Relaxed point defects in ScZrGe2 (Amm2)

Each is one defect in a periodic cell, named by the atoms that it adds and removes. Nearby atoms may have rearranged, and its site needn't be the most stable one. Unless it was free, the lattice is the bulk crystal's, which may come from another functional.

One Sc vacancy (Ge24Sc11Zr12), relaxed in r2SCAN+rVV10:
47
Lattice="0 0 -10.0847 -7.6585 5.8228 5.0423 7.6585 5.8228 -5.0423" pbc="T T T"
Ge 3.839 5.823 -11.014
Ge 1.857 1.876 -9.184
Ge 1.922 5.823 -9.166
Ge 5.767 5.823 -9.183
Ge 1.857 9.77 -9.184
Sc 0 3.895 -8.692
Sc 3.837 3.889 -8.678
Sc 0 7.75 -8.692
Sc 3.837 7.757 -8.678
Zr -1.915 1.946 -6.417
Zr 1.915 1.946 -6.417
Zr -1.925 5.823 -6.409
Zr 1.925 5.823 -6.409
Zr 5.749 5.823 -6.407
Zr -1.915 9.699 -6.417
Zr 1.915 9.699 -6.417
Ge 0 0 -6.201
Ge 0 3.883 -5.979
Ge 0 7.762 -5.979
Ge -3.843 3.867 -5.94
Ge 3.843 3.867 -5.94
Ge -3.843 7.779 -5.94
Ge 3.843 7.779 -5.94
Ge -1.918 3.883 -4.128
Ge 1.918 3.883 -4.128
Ge -1.918 7.762 -4.128
Ge 1.918 7.762 -4.128
Sc 0 1.941 -3.65
Sc -3.843 5.823 -3.649
Sc 0 5.823 -3.648
Sc 3.843 5.823 -3.649
Sc 0 9.704 -3.65
Zr -1.912 3.89 -1.372
Zr 1.912 3.89 -1.372
Zr -1.912 7.756 -1.372
Zr 1.912 7.756 -1.372
Ge 0 1.934 -0.908
Ge -3.839 5.823 -0.93
Ge 0 5.823 -0.922
Ge 0 9.711 -0.908
Ge -1.857 1.876 0.9
Ge -5.767 5.823 0.902
Ge -1.922 5.823 0.919
Ge -1.857 9.77 0.9
Sc -3.837 3.889 1.407
Sc -3.837 7.757 1.407
Zr -5.749 5.823 3.678

One Zr vacancy (Ge24Sc12Zr11), relaxed in r2SCAN+rVV10:
47
Lattice="0 0 -10.0847 -7.6585 5.8228 5.0423 7.6585 5.8228 -5.0423" pbc="T T T"
Ge 3.855 5.823 -11.01
Ge 1.915 1.951 -9.196
Ge 1.915 5.823 -9.167
Ge 5.768 5.823 -9.151
Ge 1.915 9.694 -9.196
Sc 0.005 3.897 -8.686
Sc 3.824 3.897 -8.686
Sc 0.005 7.749 -8.686
Sc 3.824 7.749 -8.686
Zr -1.898 1.941 -6.422
Zr 1.915 1.954 -6.439
Zr -1.925 5.823 -6.403
Zr 1.915 5.823 -6.412
Zr 5.754 5.823 -6.403
Zr -1.898 9.704 -6.422
Zr 1.915 9.691 -6.439
Ge -3.906 3.945 -5.95
Ge 0 3.884 -5.967
Ge 3.829 3.884 -5.967
Ge -3.906 7.701 -5.95
Ge 0 7.762 -5.967
Ge 3.829 7.762 -5.967
Ge -1.929 3.863 -4.155
Ge -1.929 7.783 -4.155
Ge 1.915 3.894 -4.117
Ge 1.915 7.751 -4.117
Sc -7.648 5.823 -3.677
Sc -3.84 5.823 -3.677
Sc 0.014 1.946 -3.645
Sc -0.015 5.823 -3.649
Sc 3.844 5.823 -3.649
Sc 0.014 9.7 -3.645
Zr -1.931 3.881 -1.38
Zr 1.915 3.926 -1.371
Zr 1.915 7.72 -1.371
Zr -1.931 7.764 -1.38
Ge 0.077 1.878 -0.908
Ge -7.638 5.823 -0.94
Ge -3.849 5.823 -0.94
Ge -0.026 5.823 -0.925
Ge 0.077 9.767 -0.908
Ge -1.9 1.96 0.888
Ge -5.744 5.823 0.931
Ge -1.938 5.823 0.933
Ge -1.9 9.685 0.888
Sc -3.843 3.877 1.397
Sc -3.843 7.769 1.397

One Ge vacancy (Ge23Sc12Zr12, net moment 1.1 μB), relaxed in r2SCAN+rVV10:
47
Lattice="0 0 -10.0847 -7.6585 5.8228 5.0423 7.6585 5.8228 -5.0423" pbc="T T T"
Sc 7.645 5.823 -13.705
Ge 3.817 5.823 -11.029
Ge 1.915 1.937 -9.165
Ge 1.915 5.823 -9.181
Ge 5.741 5.823 -9.189
Ge 1.915 9.709 -9.165
Sc -0.004 3.881 -8.692
Sc 3.833 3.881 -8.692
Sc -0.004 7.764 -8.692
Sc 3.833 7.764 -8.692
Zr -1.92 1.932 -6.427
Zr 1.915 1.912 -6.427
Zr -1.919 5.823 -6.427
Zr 1.915 5.823 -6.422
Zr 5.748 5.823 -6.427
Zr -1.92 9.713 -6.427
Zr 1.915 9.733 -6.427
Ge -3.824 3.888 -5.966
Ge 0.001 3.877 -5.971
Ge 3.828 3.877 -5.971
Ge -3.824 7.757 -5.966
Ge 0.001 7.768 -5.971
Ge 3.828 7.768 -5.971
Ge 1.915 3.823 -4.13
Ge -1.897 3.875 -4.137
Ge -1.897 7.77 -4.137
Ge 1.915 7.822 -4.13
Sc 0.018 5.823 -3.655
Sc 3.811 5.823 -3.655
Sc 0 1.9 -3.645
Sc -3.816 5.823 -3.621
Sc 0 9.746 -3.645
Zr -1.909 3.891 -1.385
Zr 1.915 3.87 -1.375
Zr -1.909 7.755 -1.385
Zr 1.915 7.775 -1.375
Ge -0.005 1.934 -0.923
Ge 0.012 5.823 -0.945
Ge -0.005 9.711 -0.923
Ge -7.617 5.823 -0.835
Ge -3.871 5.823 -0.835
Ge -1.932 1.947 0.905
Ge -1.912 5.823 0.896
Ge -1.932 9.698 0.905
Sc -3.83 3.923 1.398
Sc -3.83 7.722 1.398
Zr -5.744 5.823 3.718
